Relaxed structures: P-4m2 AlInAs2(001) [zincblende (100)] on Fm-3m SrO(100)

4 cells of AlInAs2(001) on 5 of SrO(100), with [010] along [01-3]; the film is strained by −1.7% and −1.7% in the plane and +1.8% along its normal. The learned potential PET-MAD placed the film on the substrate, for up to three pairs of terminations. DFT then relaxed up to 6 Å on each side of the interface, with the rest of the substrate held and the rest of the film rigid, and the same atoms of each slab alone.

The strained slab of P-4m2 AlInAs2(001) [zincblende (100)] alone (16 Al, 32 As and 16 In atoms), relaxed in r2SCAN+rVV10:
64
Lattice="3.6408 7.2816 0 -7.2816 3.6408 0 0 0 34.56" pbc="T T F"
In -0.918 4.519 6.471
In -2.737 9.979 6.473
As -2.022 2.31 6.784
As -5.274 4.907 6.786
As 0.187 6.728 6.785
As -3.842 7.77 6.785
Al -0.008 1.788 8.252
Al -3.647 3.609 8.252
Al 1.813 5.429 8.252
Al -1.827 7.249 8.252
As 0.889 3.615 9.653
As -2.722 5.421 9.653
As 2.74 7.241 9.653
As -0.931 9.077 9.653
In -0.916 4.519 11.276
In -4.556 6.339 11.276
In 0.905 8.16 11.276
In -2.736 9.98 11.276
As -1.826 2.698 12.904
As -5.467 4.519 12.904
As -0.006 6.339 12.904
As -3.647 8.159 12.904
Al -0.006 1.785 14.279
Al -3.647 3.605 14.279
Al 1.815 5.426 14.279
Al -1.826 7.246 14.279
As 0.903 3.606 15.653
As -2.738 5.426 15.653
As 2.724 7.247 15.653
As -0.917 9.067 15.653
In -0.916 4.519 17.281
In -4.556 6.339 17.281
In 0.905 8.16 17.281
In -2.736 9.98 17.281
As -1.826 2.698 18.909
As -5.467 4.519 18.909
As -0.006 6.339 18.909
As -3.647 8.159 18.909
Al -0.006 1.785 20.284
Al -3.647 3.605 20.284
Al 1.815 5.426 20.284
Al -1.826 7.246 20.284
As 0.903 3.606 21.658
As -2.738 5.426 21.658
As 2.724 7.247 21.658
As -0.917 9.067 21.658
In -0.916 4.519 23.286
In -4.556 6.339 23.286
In 0.905 8.16 23.286
In -2.736 9.98 23.286
As -1.831 2.681 24.907
As -5.455 4.533 24.909
As 0.006 6.353 24.909
As -3.651 8.142 24.907
Al -0.002 1.788 26.309
Al -3.643 3.604 26.31
Al 1.818 5.424 26.31
Al -1.823 7.249 26.309
As 0.527 3.796 27.758
As -2.353 5.239 27.756
As 3.108 7.059 27.756
As -1.293 9.257 27.758
In -4.558 6.329 27.995
In 0.903 8.149 27.995
